Relaxed structures from a DFT study of an interstitial O2 molecule in amorphous In-Ga oxide (In:Ga = 1:5)

They can include metastable forms and reference structures, such as a clean host or a free molecule. Learned potentials proposed many of the starting structures, and made any amorphous part.

A periodic cell (Ga60In12O110, net moment 2 μB), relaxed in r2SCAN:
182
Lattice="12.9709 0 0 0 12.9709 0 0 0 12.9709" pbc="T T T"
O 8.348 0.3 0.006
O 5.827 1.774 0.053
Ga 0.262 3.269 0.146
O 7.495 8.242 0.113
O 5.796 10.977 0.063
O 9.164 10.67 0.233
Ga 6.507 12.838 0.165
O 11.571 0.693 0.346
O 6.242 5.294 0.349
O 12.831 6.164 0.315
Ga 11.792 7.683 0.318
O 12.705 9.278 0.311
Ga 3.989 1.294 0.353
O 2.402 7.621 0.357
Ga 9.021 1.988 0.531
Ga 4.687 6.282 0.536
O 0.4 11.663 0.496
O 10.905 12.688 0.633
O 1.722 4.266 0.747
O 10.268 5.325 0.673
O 3.018 12.83 0.792
Ga 1.262 0.273 0.873
O 7.941 3.391 0.982
In 5.898 3.437 1.483
O 12.126 3.537 1.546
Ga 4.981 11.016 1.711
O 3.853 2.361 1.895
Ga 11.88 5.404 1.895
Ga 0.074 10.39 1.887
O 5.589 12.774 1.877
Ga 9.594 10.714 2.031
O 4.323 4.975 2.133
O 11.278 7.388 2.103
O 4.985 7.453 2.059
O 0.399 1.163 2.221
O 9.846 1.889 2.21
Ga 2.793 3.847 2.221
In 8.897 4.799 2.175
In 7.004 8.298 2.221
In 2.797 8.24 2.318
O 3.465 10.222 2.446
Ga 11.726 2.066 2.61
O 11.334 10.665 2.634
O 8.303 6.721 2.717
O 0.884 8.948 2.813
O 8.914 9.207 2.788
O 6.252 10.183 2.809
O 0.363 5.947 3.048
O 8.685 12.061 2.975
O 0.953 11.582 3.131
O 6.242 2.438 3.269
O 10.631 5.122 3.424
O 11.333 0.395 3.546
In 4.884 0.931 3.521
Ga 9.821 7.673 3.471
Ga 4.77 6.311 3.627
Ga 12.754 7.645 3.557
Ga 9.537 0.605 3.685
O 3 6.829 3.802
Ga 2.562 11.08 3.839
Ga 0.125 0.063 3.929
Ga 7.241 11.279 3.899
O 2.129 3.921 3.969
O 7.734 4.535 3.969
O 12.109 2.808 4.31
O 11.316 8.365 4.439
O 3.558 12.504 4.353
Ga 1.584 5.719 4.534
O 6.247 7.452 4.489
O 1.316 1.188 4.725
Ga 7.23 2.962 4.696
In 11.33 10.379 4.741
O 6.356 12.694 4.722
O 8.709 1.806 4.814
Ga 7.576 6.154 4.837
Ga 11.291 4.324 4.909
O 3.934 2.071 5.087
O 5.02 5.149 5.054
Ga 0.831 2.912 5.166
O 9.148 7.099 5.206
O 0.71 7.235 5.239
O 7.766 10.29 5.351
Ga 3.821 3.813 5.535
O 2.176 10.314 5.484
O 12.438 11.957 5.503
Ga 2.87 0.659 5.745
O 0.012 4.745 5.668
O 9.583 12.53 5.733
O 2.563 5.183 6.173
In 6.632 8.818 6.292
Ga 8.151 0.912 6.379
O 6.71 2.262 6.354
Ga 5.752 12.166 6.401
O 10.331 4.256 6.522
Ga 1.395 8.337 6.504
O 10.289 9.954 6.491
O 5.184 10.394 6.484
O 7.757 5.519 6.609
O 3.238 8.178 6.652
O 12.891 9.486 6.652
Ga 9.552 6.099 6.834
Ga 3.478 10.003 6.849
Ga 0.821 11.19 6.84
Ga 11.118 12.706 6.841
O 1.57 2.625 6.914
Ga 8.745 11.013 6.87
O 1.765 12.77 6.931
O 4.321 0.118 7.039
In 4.197 6.329 6.961
O 11.296 6.828 6.992
O 11.691 1.51 7.102
Ga 12.861 5.876 7.162
Ga 11.324 8.649 7.278
O 7.349 12.457 7.318
O 4.401 3.838 7.389
Ga 10.463 2.762 7.633
O 5.854 7.39 7.577
O 9.001 1.597 7.894
Ga 5.873 2.865 7.908
O 7.799 9.744 7.929
O 0.896 7.243 7.984
In 0.6 1.072 8.113
O 2.123 10.29 8.067
O 12.513 12.038 8.054
In 2.301 4.097 8.205
O 9.892 11.955 8.263
O 0.126 4.69 8.572
In 7.155 6.099 8.576
O 9.146 6.725 8.614
Ga 3.937 0.245 8.848
O 7.127 3.963 8.78
O 3.299 5.869 8.848
O 11.112 8.854 9.117
O 5.196 1.621 9.16
Ga 8.841 0.26 9.348
O 2.31 0.867 9.411
In 11.477 10.935 9.439
O 10.325 3.184 9.452
Ga 2.015 7.008 9.454
O 3.987 11.542 9.639
Ga 7.669 10.09 9.688
Ga 8.469 3.233 9.828
Ga 2.394 10.447 9.946
O 12.891 1.7 10.011
Ga 10.104 7.527 10.065
O 2.655 8.52 10.216
O 7.74 1.618 10.318
O 2.209 3.635 10.25
Ga 12.654 5.154 10.301
O 0.595 10.713 10.432
O 8.275 11.693 10.404
O 10.255 0.443 10.623
O 10.961 5.869 10.603
O 6.595 6.525 10.578
O 8.563 8.72 10.621
O 6.061 9.712 10.552
Ga 11.238 2.052 10.746
Ga 1.708 1.877 10.829
Ga 5.927 1.725 10.914
O 1.073 6.246 10.888
O 5.565 3.672 11.038
O 8.509 4.516 11.188
Ga 3.732 3.908 11.284
Ga 4.956 11.131 11.28
O 11.04 11.01 11.438
O 5.65 12.891 11.414
Ga 6.458 8.143 11.509
O 12.301 3.852 11.589
Ga 6.782 4.991 11.6
O 3.459 2.103 11.769
O 3.27 10.394 11.799
Ga 9.471 12.082 11.85
Ga 10.296 4.625 11.966
O 10.493 7.985 12.047
Ga 3.268 8.577 11.96
Ga 12.77 10.657 12.057
O 10.177 2.68 12.21
O 3.492 5.442 12.267
O 4.865 7.811 12.365
Ga 9.036 8.995 12.436
O 0.916 1.638 12.54
Ga 1.644 5.977 12.711

A periodic cell (Ga60In12O110, net moment 2 μB), relaxed in HSE06:
182
Lattice="12.9709 0 0 0 12.9709 0 0 0 12.9709" pbc="T T T"
O 8.347 0.302 0
O 5.819 1.781 0.057
Ga 0.264 3.273 0.15
O 7.489 8.255 0.106
O 5.788 11.003 0.068
O 11.582 0.619 0.219
O 9.181 10.671 0.223
Ga 6.497 12.856 0.169
O 6.236 5.259 0.329
O 12.832 6.178 0.324
Ga 11.779 7.683 0.323
O 12.66 9.292 0.318
Ga 3.98 1.312 0.352
O 2.414 7.621 0.359
Ga 9.032 1.99 0.526
Ga 4.697 6.263 0.54
O 0.417 11.655 0.501
O 10.266 5.312 0.674
O 10.94 12.709 0.697
O 1.714 4.278 0.762
O 3.016 12.848 0.792
Ga 1.262 0.277 0.874
O 7.956 3.369 1.044
In 5.904 3.425 1.485
O 12.133 3.532 1.55
Ga 4.993 11.024 1.722
O 3.85 2.373 1.89
Ga 11.881 5.398 1.897
Ga 0.063 10.393 1.892
O 5.59 12.781 1.889
Ga 9.591 10.704 2.027
O 4.338 4.975 2.133
O 5.005 7.444 2.054
O 11.269 7.376 2.103
O 0.375 1.129 2.221
O 9.889 1.829 2.176
Ga 2.803 3.861 2.222
In 8.899 4.815 2.18
In 7.01 8.294 2.213
In 2.804 8.248 2.311
O 3.485 10.219 2.467
Ga 11.747 2.068 2.632
O 11.326 10.69 2.645
O 8.298 6.722 2.714
O 0.889 8.942 2.778
O 8.919 9.193 2.765
O 6.272 10.18 2.795
O 8.691 12.043 2.984
O 0.35 5.947 3.059
O 0.944 11.565 3.152
O 6.204 2.459 3.288
O 10.633 5.096 3.412
In 4.879 0.933 3.531
Ga 9.831 7.675 3.462
Ga 12.764 7.653 3.549
O 11.339 0.433 3.63
Ga 4.775 6.316 3.627
Ga 9.542 0.597 3.659
O 3.005 6.83 3.775
Ga 2.562 11.081 3.843
Ga 0.133 0.063 3.936
Ga 7.242 11.27 3.907
O 2.136 3.933 3.97
O 7.745 4.532 3.978
O 12.138 2.839 4.313
O 3.544 12.517 4.342
O 11.329 8.39 4.412
Ga 1.587 5.731 4.535
O 6.261 7.449 4.5
O 1.312 1.191 4.737
Ga 7.232 2.958 4.691
In 11.333 10.387 4.746
O 6.335 12.671 4.72
O 8.681 1.769 4.785
Ga 7.593 6.156 4.834
Ga 11.311 4.344 4.909
O 3.923 2.073 5.098
O 5.008 5.163 5.056
Ga 0.849 2.92 5.167
O 9.187 7.066 5.18
O 0.734 7.265 5.213
O 7.756 10.276 5.355
Ga 3.824 3.82 5.536
O 2.181 10.326 5.492
O 12.438 11.942 5.52
Ga 2.864 0.653 5.743
O 0.018 4.776 5.676
O 9.579 12.514 5.753
O 2.567 5.187 6.171
In 6.612 8.822 6.298
Ga 8.153 0.898 6.367
O 6.723 2.268 6.354
Ga 5.749 12.157 6.406
O 10.348 4.257 6.52
Ga 1.391 8.333 6.509
O 10.291 9.943 6.484
O 5.178 10.387 6.493
O 7.778 5.544 6.61
O 3.231 8.18 6.657
O 12.903 9.486 6.68
Ga 9.567 6.104 6.832
Ga 3.471 10.002 6.849
Ga 11.119 12.697 6.847
O 1.543 2.646 6.928
Ga 8.748 11.004 6.867
Ga 0.825 11.194 6.855
O 1.754 12.783 6.937
O 4.309 0.092 7.04
In 4.185 6.334 6.962
O 11.303 6.84 7
O 11.685 1.498 7.119
Ga 12.852 5.87 7.185
Ga 11.333 8.658 7.288
O 7.347 12.452 7.307
O 4.397 3.838 7.386
Ga 10.459 2.757 7.623
O 5.856 7.371 7.562
O 9.004 1.587 7.875
Ga 5.871 2.869 7.901
O 7.788 9.745 7.925
O 0.899 7.236 7.982
In 0.593 1.078 8.116
O 2.135 10.303 8.077
O 12.513 12.036 8.066
In 2.302 4.101 8.203
O 9.898 11.941 8.269
O 0.129 4.703 8.594
In 7.168 6.106 8.565
O 9.153 6.729 8.615
Ga 3.919 0.246 8.843
O 7.124 3.974 8.77
O 3.286 5.871 8.836
O 5.185 1.619 9.143
O 11.113 8.862 9.124
Ga 8.837 0.258 9.327
O 2.299 0.877 9.409
O 10.309 3.179 9.438
In 11.486 10.934 9.444
Ga 2.007 7.003 9.457
Ga 7.662 10.086 9.683
O 3.973 11.557 9.662
Ga 8.458 3.233 9.82
O 12.88 1.7 10.016
Ga 2.395 10.439 9.957
Ga 10.104 7.53 10.066
O 2.219 3.63 10.237
O 2.65 8.511 10.219
O 7.723 1.619 10.286
Ga 12.651 5.159 10.32
O 0.598 10.697 10.447
O 8.262 11.693 10.385
O 10.222 0.458 10.617
O 10.954 5.868 10.611
O 6.613 6.527 10.566
O 8.568 8.73 10.617
O 6.065 9.715 10.563
Ga 11.22 2.054 10.728
Ga 1.701 1.884 10.827
Ga 5.918 1.721 10.892
O 1.076 6.243 10.897
O 5.555 3.665 11.02
O 8.496 4.495 11.194
Ga 3.728 3.906 11.282
Ga 4.955 11.139 11.286
O 11.049 11.059 11.432
O 5.645 12.903 11.42
Ga 6.455 8.137 11.505
O 12.304 3.856 11.597
Ga 6.768 4.984 11.576
O 3.453 2.109 11.768
O 3.284 10.373 11.796
Ga 9.441 12.082 11.825
Ga 10.286 4.622 11.966
Ga 3.279 8.561 11.953
O 10.483 7.985 12.05
Ga 12.764 10.661 12.063
O 10.178 2.684 12.202
O 3.489 5.427 12.281
O 4.867 7.78 12.352
Ga 9.03 8.998 12.43
O 0.927 1.65 12.545
Ga 1.643 5.981 12.722

A periodic cell (Ga60In12O110, charge -1, net moment 1 μB), relaxed in r2SCAN:
182
Lattice="12.9709 0 0 0 12.9709 0 0 0 12.9709" pbc="T T T"
O 8.278 0.301 0.015
O 5.795 1.765 0.055
O 7.516 8.263 0.097
O 5.774 10.958 0.061
Ga 0.278 3.244 0.17
O 9.186 10.686 0.237
Ga 6.477 12.827 0.159
Ga 3.943 1.287 0.329
O 6.246 5.287 0.347
O 12.823 6.152 0.324
Ga 11.775 7.662 0.32
O 12.692 9.254 0.305
O 10.83 12.969 0.28
O 2.408 7.602 0.358
Ga 9.015 1.942 0.547
Ga 4.691 6.272 0.538
O 0.379 11.639 0.488
O 10.265 5.306 0.679
O 1.717 4.283 0.772
O 2.983 12.817 0.777
Ga 1.21 0.262 0.851
O 7.934 3.361 1.011
In 5.893 3.414 1.475
O 12.126 3.515 1.551
Ga 4.969 10.997 1.71
O 3.831 2.348 1.88
Ga 11.873 5.377 1.901
Ga 0.066 10.373 1.875
O 5.564 12.754 1.879
Ga 9.61 10.729 2.02
O 4.332 4.959 2.135
O 4.993 7.44 2.062
O 11.269 7.368 2.11
O 0.415 1.141 2.236
O 9.849 1.881 2.22
Ga 2.794 3.84 2.227
In 8.895 4.778 2.179
In 7.02 8.295 2.195
In 2.793 8.218 2.322
O 3.461 10.199 2.453
Ga 11.731 2 2.565
O 11.338 10.649 2.635
O 8.3 6.711 2.719
O 0.879 8.923 2.799
O 8.923 9.211 2.784
O 6.249 10.164 2.801
O 8.682 12.051 2.977
O 0.357 5.926 3.054
O 0.943 11.546 3.138
O 6.206 2.433 3.279
O 10.625 5.095 3.434
In 4.86 0.913 3.513
Ga 9.819 7.671 3.471
O 11.331 0.365 3.563
Ga 4.776 6.296 3.63
Ga 12.751 7.627 3.558
Ga 9.541 0.593 3.68
O 3.001 6.801 3.798
Ga 2.553 11.057 3.842
Ga 0.131 0.049 3.913
Ga 7.241 11.26 3.889
O 2.131 3.901 3.976
O 7.726 4.52 3.97
O 12.118 2.777 4.284
O 11.319 8.354 4.441
O 3.546 12.482 4.358
Ga 1.578 5.696 4.54
O 6.241 7.432 4.503
Ga 7.218 2.945 4.693
In 11.321 10.374 4.733
O 6.34 12.669 4.706
O 1.311 1.154 4.752
O 8.694 1.786 4.804
Ga 7.578 6.141 4.835
Ga 11.285 4.272 4.909
O 3.923 2.046 5.095
O 5.015 5.128 5.055
Ga 0.824 2.88 5.163
O 9.15 7.083 5.207
O 0.717 7.221 5.234
O 7.75 10.273 5.35
Ga 3.82 3.79 5.538
O 2.172 10.289 5.487
O 12.438 11.934 5.511
O 0.008 4.717 5.669
O 9.58 12.511 5.72
Ga 2.861 0.631 5.759
O 2.562 5.16 6.181
In 6.628 8.797 6.304
Ga 8.152 0.897 6.375
O 6.707 2.246 6.351
Ga 5.748 12.14 6.386
O 10.337 4.218 6.535
Ga 1.388 8.307 6.52
O 10.273 9.916 6.471
O 5.175 10.368 6.483
O 7.759 5.498 6.605
O 3.234 8.149 6.659
O 12.886 9.457 6.663
Ga 9.556 6.062 6.831
Ga 0.808 11.166 6.845
Ga 11.11 12.692 6.837
O 1.567 2.601 6.918
Ga 3.47 9.978 6.851
Ga 8.74 10.991 6.863
O 4.32 0.088 7.032
In 4.2 6.301 6.969
O 11.296 6.795 6.979
O 1.765 12.738 6.954
O 11.69 1.492 7.108
Ga 12.848 5.831 7.175
Ga 11.312 8.618 7.263
O 7.339 12.44 7.304
O 4.415 3.825 7.393
O 5.859 7.359 7.584
Ga 10.466 2.735 7.686
O 8.999 1.564 7.891
Ga 5.896 2.854 7.918
O 7.789 9.733 7.934
O 0.891 7.199 7.987
In 0.589 1.047 8.129
O 2.112 10.249 8.069
O 12.5 12.016 8.057
In 2.304 4.068 8.203
O 9.872 11.916 8.234
O 0.122 4.647 8.582
In 7.168 6.067 8.582
O 9.155 6.697 8.612
Ga 3.948 0.226 8.841
O 7.163 3.936 8.783
O 3.296 5.843 8.856
O 5.204 1.604 9.148
O 11.106 8.818 9.101
Ga 8.811 0.233 9.346
O 2.331 0.874 9.386
In 11.442 10.913 9.422
O 10.342 3.136 9.494
Ga 2.001 6.969 9.466
O 3.974 11.52 9.629
Ga 7.682 10.105 9.697
Ga 8.494 3.205 9.88
Ga 2.38 10.423 9.948
O 12.92 1.679 10.041
Ga 10.108 7.499 10.068
O 2.639 8.486 10.221
O 7.713 1.603 10.325
O 2.214 3.637 10.255
Ga 12.645 5.086 10.319
O 0.593 10.703 10.432
O 8.293 11.686 10.432
O 10.261 0.402 10.525
O 6.062 9.711 10.543
O 10.969 5.839 10.611
O 6.572 6.534 10.566
O 8.561 8.71 10.61
Ga 1.74 1.871 10.813
Ga 5.89 1.719 10.924
Ga 11.269 1.936 10.873
O 1.06 6.202 10.895
O 5.575 3.687 11.015
O 8.498 4.567 11.164
Ga 3.748 3.913 11.267
Ga 4.948 11.116 11.273
O 11.016 10.91 11.404
O 5.617 12.876 11.411
Ga 6.471 8.149 11.503
O 12.288 3.801 11.626
Ga 6.775 5.004 11.592
O 3.549 2.076 11.689
O 3.266 10.369 11.788
Ga 9.573 12.153 11.902
Ga 10.274 4.601 11.968
O 10.477 7.954 12.046
Ga 3.273 8.555 11.957
Ga 12.738 10.642 12.047
O 10.054 2.693 12.166
O 3.495 5.431 12.27
O 4.877 7.805 12.37
Ga 9.058 9.034 12.408
O 1.098 1.701 12.572
Ga 1.635 5.963 12.72
O 11.737 0.841 12.794

A periodic cell (Ga60In12O110, charge -1, net moment 1 μB), relaxed in HSE06:
182
Lattice="12.9709 0 0 0 12.9709 0 0 0 12.9709" pbc="T T T"
O 8.273 0.306 0.018
O 5.785 1.774 0.056
O 7.512 8.274 0.09
O 5.767 10.982 0.067
Ga 0.279 3.256 0.17
O 9.203 10.683 0.232
Ga 6.468 12.845 0.163
Ga 3.932 1.302 0.329
O 6.24 5.253 0.328
O 12.824 6.163 0.332
Ga 11.762 7.659 0.325
O 12.649 9.264 0.313
O 10.852 12.958 0.252
O 2.421 7.603 0.357
Ga 9.023 1.943 0.547
Ga 4.702 6.255 0.541
O 0.394 11.625 0.489
O 10.264 5.293 0.681
Ga 1.196 0.267 0.835
O 1.712 4.297 0.785
O 2.968 12.839 0.767
O 7.946 3.344 1.067
In 5.898 3.402 1.477
O 12.134 3.509 1.556
Ga 4.981 11.003 1.721
O 3.829 2.361 1.876
Ga 11.874 5.371 1.904
Ga 0.054 10.377 1.88
O 5.553 12.763 1.884
Ga 9.61 10.722 2.018
O 4.347 4.961 2.135
O 5.013 7.433 2.056
O 11.261 7.355 2.111
O 0.387 1.11 2.232
O 9.876 1.834 2.202
Ga 2.805 3.855 2.227
In 8.896 4.792 2.186
In 7.028 8.293 2.183
In 2.799 8.228 2.313
O 3.479 10.196 2.473
Ga 11.74 2.007 2.588
O 11.332 10.674 2.649
O 8.295 6.713 2.715
O 0.882 8.918 2.767
O 8.928 9.199 2.766
O 6.269 10.16 2.787
O 8.687 12.033 2.99
O 0.344 5.927 3.063
O 0.933 11.532 3.158
O 6.174 2.451 3.296
O 10.627 5.068 3.424
In 4.857 0.915 3.521
Ga 12.76 7.634 3.549
Ga 9.826 7.672 3.464
O 11.334 0.399 3.633
Ga 4.783 6.304 3.63
Ga 9.542 0.584 3.661
O 3.006 6.805 3.77
Ga 2.551 11.059 3.845
Ga 0.132 0.044 3.921
Ga 7.242 11.247 3.899
O 2.135 3.914 3.973
O 7.736 4.517 3.981
O 12.141 2.803 4.29
O 3.531 12.495 4.346
O 11.331 8.376 4.417
Ga 1.581 5.707 4.538
O 6.253 7.429 4.516
O 1.307 1.159 4.748
Ga 7.221 2.94 4.688
In 11.32 10.38 4.74
O 6.316 12.643 4.7
O 8.668 1.75 4.784
Ga 7.592 6.143 4.835
Ga 11.302 4.289 4.911
O 3.912 2.05 5.102
O 5.003 5.144 5.057
Ga 0.842 2.89 5.159
O 9.185 7.049 5.182
O 0.738 7.247 5.208
O 7.742 10.258 5.357
Ga 3.827 3.796 5.54
O 2.176 10.301 5.493
O 12.435 11.919 5.526
O 0.013 4.745 5.674
O 9.578 12.496 5.742
Ga 2.854 0.628 5.754
O 2.567 5.163 6.175
In 6.61 8.803 6.315
Ga 8.154 0.887 6.372
O 6.719 2.253 6.353
Ga 5.743 12.133 6.388
O 10.354 4.218 6.536
Ga 1.384 8.303 6.521
O 10.275 9.906 6.468
O 5.168 10.363 6.492
O 7.778 5.52 6.608
O 3.227 8.152 6.662
O 12.898 9.457 6.687
Ga 9.569 6.063 6.829
Ga 11.11 12.683 6.847
O 1.543 2.62 6.924
Ga 3.462 9.978 6.85
Ga 8.742 10.985 6.863
Ga 0.811 11.17 6.858
O 1.747 12.754 6.949
O 4.306 0.065 7.032
In 4.188 6.308 6.969
O 11.303 6.804 6.983
O 11.685 1.479 7.126
Ga 12.841 5.826 7.192
Ga 11.32 8.623 7.269
O 7.334 12.436 7.29
O 4.412 3.825 7.39
O 5.861 7.34 7.569
Ga 10.465 2.729 7.683
O 9.003 1.554 7.882
Ga 5.894 2.859 7.913
O 7.778 9.74 7.935
O 0.893 7.193 7.983
In 0.584 1.054 8.13
O 2.125 10.267 8.077
O 12.501 12.012 8.069
In 2.306 4.072 8.196
O 9.877 11.903 8.244
O 0.126 4.661 8.6
In 7.18 6.073 8.572
O 9.161 6.699 8.612
Ga 3.935 0.227 8.838
O 7.16 3.946 8.775
O 3.282 5.846 8.84
O 5.196 1.601 9.135
O 11.109 8.82 9.103
Ga 8.815 0.231 9.341
O 2.321 0.882 9.383
In 11.451 10.904 9.422
O 10.33 3.13 9.487
Ga 1.993 6.965 9.466
Ga 7.681 10.108 9.697
O 3.962 11.535 9.65
Ga 8.486 3.204 9.871
O 12.914 1.685 10.039
Ga 2.382 10.417 9.959
Ga 10.108 7.502 10.068
O 2.227 3.633 10.237
O 2.635 8.477 10.222
O 7.702 1.604 10.303
Ga 12.641 5.093 10.332
O 0.598 10.686 10.447
O 8.291 11.689 10.426
O 10.242 0.414 10.531
O 10.962 5.838 10.619
O 6.595 6.534 10.555
O 8.567 8.718 10.606
O 6.07 9.716 10.555
Ga 1.734 1.881 10.808
Ga 5.885 1.717 10.907
Ga 11.261 1.937 10.867
O 1.063 6.199 10.902
O 5.566 3.681 10.997
O 8.488 4.543 11.173
Ga 3.745 3.911 11.265
Ga 4.948 11.123 11.279
O 11.021 10.93 11.391
O 5.615 12.887 11.416
Ga 6.471 8.144 11.497
O 12.29 3.809 11.63
Ga 6.764 4.996 11.57
O 3.54 2.084 11.69
O 3.282 10.347 11.784
Ga 3.286 8.538 11.947
Ga 9.562 12.156 11.895
Ga 10.266 4.598 11.97
O 10.466 7.951 12.049
Ga 12.73 10.64 12.052
O 10.063 2.694 12.17
O 3.492 5.418 12.282
O 4.882 7.775 12.354
Ga 9.055 9.037 12.402
O 1.097 1.717 12.569
Ga 1.636 5.969 12.729
O 11.751 0.796 12.758

A periodic cell (Ga60In12O110, charge -2), relaxed in r2SCAN:
182
Lattice="12.9709 0 0 0 12.9709 0 0 0 12.9709" pbc="T T T"
O 8.234 0.269 0.038
O 5.752 1.732 0.051
O 7.517 8.271 0.1
O 5.756 10.934 0.06
O 10.676 0.393 0.247
Ga 0.246 3.227 0.169
Ga 6.451 12.814 0.158
Ga 3.871 1.284 0.301
O 12.822 6.156 0.32
Ga 11.771 7.659 0.312
O 12.71 9.234 0.305
O 9.204 10.693 0.272
O 6.266 5.272 0.352
O 2.411 7.586 0.355
Ga 9.18 1.844 0.542
Ga 4.704 6.25 0.541
O 0.335 11.62 0.525
O 10.266 5.304 0.678
O 2.878 12.832 0.713
Ga 1.084 0.299 0.752
O 1.694 4.295 0.791
O 7.976 3.28 0.968
In 5.941 3.366 1.442
O 12.115 3.519 1.561
Ga 4.972 10.958 1.715
O 3.815 2.333 1.865
Ga 11.872 5.38 1.893
Ga 0.061 10.351 1.891
O 5.511 12.727 1.87
O 4.349 4.939 2.131
O 4.999 7.424 2.06
O 11.278 7.363 2.104
Ga 9.61 10.714 2.052
O 0.387 1.14 2.218
Ga 2.798 3.834 2.214
In 8.915 4.684 2.175
In 7.039 8.257 2.202
O 9.82 1.992 2.335
In 2.799 8.195 2.319
O 3.459 10.178 2.465
Ga 11.711 1.999 2.571
O 8.315 6.658 2.709
O 11.337 10.618 2.659
O 0.889 8.904 2.804
O 8.926 9.179 2.795
O 6.261 10.137 2.797
O 8.683 12.049 2.994
O 0.364 5.919 3.052
O 0.916 11.508 3.179
O 6.185 2.421 3.28
O 10.63 5.107 3.44
O 11.319 0.344 3.546
In 4.824 0.905 3.487
Ga 9.827 7.628 3.462
Ga 4.787 6.266 3.621
Ga 12.755 7.612 3.558
Ga 9.537 0.596 3.717
O 3.014 6.784 3.801
Ga 2.54 11.037 3.849
Ga 0.122 0.044 3.892
Ga 7.234 11.252 3.886
O 2.135 3.893 3.97
O 7.735 4.488 3.974
O 12.117 2.77 4.294
O 11.322 8.323 4.441
O 3.527 12.467 4.358
Ga 1.584 5.684 4.538
O 6.253 7.407 4.495
O 1.306 1.145 4.733
Ga 7.197 2.925 4.697
O 6.307 12.652 4.681
O 8.672 1.777 4.837
Ga 7.593 6.115 4.827
In 11.348 10.339 4.756
Ga 11.288 4.27 4.91
O 3.915 2.031 5.095
Ga 0.83 2.874 5.148
O 5.027 5.107 5.054
O 9.155 7.067 5.205
O 0.73 7.215 5.239
O 7.74 10.266 5.349
Ga 3.834 3.773 5.547
O 2.167 10.267 5.499
O 12.421 11.937 5.524
O 0.013 4.725 5.664
O 9.571 12.512 5.716
Ga 2.847 0.62 5.755
O 2.577 5.152 6.176
In 6.636 8.786 6.31
Ga 8.138 0.896 6.403
O 6.687 2.24 6.363
Ga 5.734 12.129 6.364
O 10.345 4.227 6.535
Ga 1.393 8.323 6.509
O 10.255 9.897 6.47
O 5.171 10.353 6.479
O 7.767 5.49 6.61
O 3.239 8.147 6.673
O 12.872 9.46 6.65
Ga 9.563 6.065 6.834
Ga 11.098 12.699 6.835
O 1.571 2.602 6.899
Ga 3.466 9.978 6.868
Ga 8.732 10.989 6.861
Ga 0.786 11.169 6.864
O 1.741 12.737 6.945
O 4.301 0.058 7.026
In 4.211 6.299 6.964
O 11.299 6.815 7.004
O 11.678 1.498 7.098
Ga 12.854 5.851 7.163
Ga 11.306 8.638 7.309
O 7.317 12.425 7.284
O 4.428 3.822 7.402
O 5.874 7.344 7.583
Ga 10.456 2.74 7.702
O 8.996 1.55 7.904
Ga 5.92 2.864 7.943
O 7.781 9.739 7.942
O 0.891 7.221 7.985
In 0.577 1.059 8.12
O 2.096 10.247 8.076
O 12.485 12.024 8.074
In 2.307 4.073 8.188
O 9.855 11.918 8.22
O 0.143 4.669 8.571
In 7.186 6.049 8.595
O 9.155 6.733 8.606
Ga 3.962 0.222 8.839
O 7.197 3.923 8.804
O 3.299 5.853 8.843
O 5.226 1.589 9.143
O 11.095 8.87 9.135
O 2.346 0.891 9.348
Ga 8.818 0.245 9.384
O 10.358 3.164 9.484
Ga 2 6.969 9.46
In 11.389 10.996 9.472
O 3.956 11.515 9.63
Ga 7.687 10.13 9.706
O 12.957 1.737 10.016
Ga 8.541 3.205 9.951
Ga 2.363 10.423 9.961
Ga 10.106 7.519 10.076
O 2.247 3.661 10.237
O 2.634 8.485 10.221
O 7.715 1.607 10.347
Ga 12.646 5.088 10.309
O 8.326 11.689 10.447
O 10.314 0.383 10.487
O 6.059 9.715 10.537
O 0.586 10.727 10.451
O 10.987 5.872 10.604
O 6.542 6.545 10.558
O 8.549 8.719 10.621
Ga 1.769 1.898 10.772
Ga 5.878 1.709 10.939
O 1.071 6.197 10.893
Ga 11.341 1.889 10.983
O 5.603 3.695 11.014
O 8.511 4.668 11.125
Ga 3.778 3.916 11.251
Ga 4.938 11.106 11.272
O 5.627 12.85 11.391
Ga 6.475 8.158 11.502
O 11.012 10.933 11.462
O 3.616 2.06 11.614
O 12.289 3.831 11.632
Ga 6.788 5.022 11.59
O 3.259 10.355 11.792
Ga 10.278 4.621 11.954
Ga 3.276 8.54 11.956
Ga 9.639 12.226 11.992
O 9.976 2.744 12.06
O 10.466 7.968 12.051
Ga 12.735 10.644 12.066
O 3.503 5.411 12.28
O 4.881 7.794 12.372
Ga 9.056 9.063 12.416
O 11.912 0.953 12.645
O 1.227 1.795 12.559
Ga 1.633 5.946 12.722
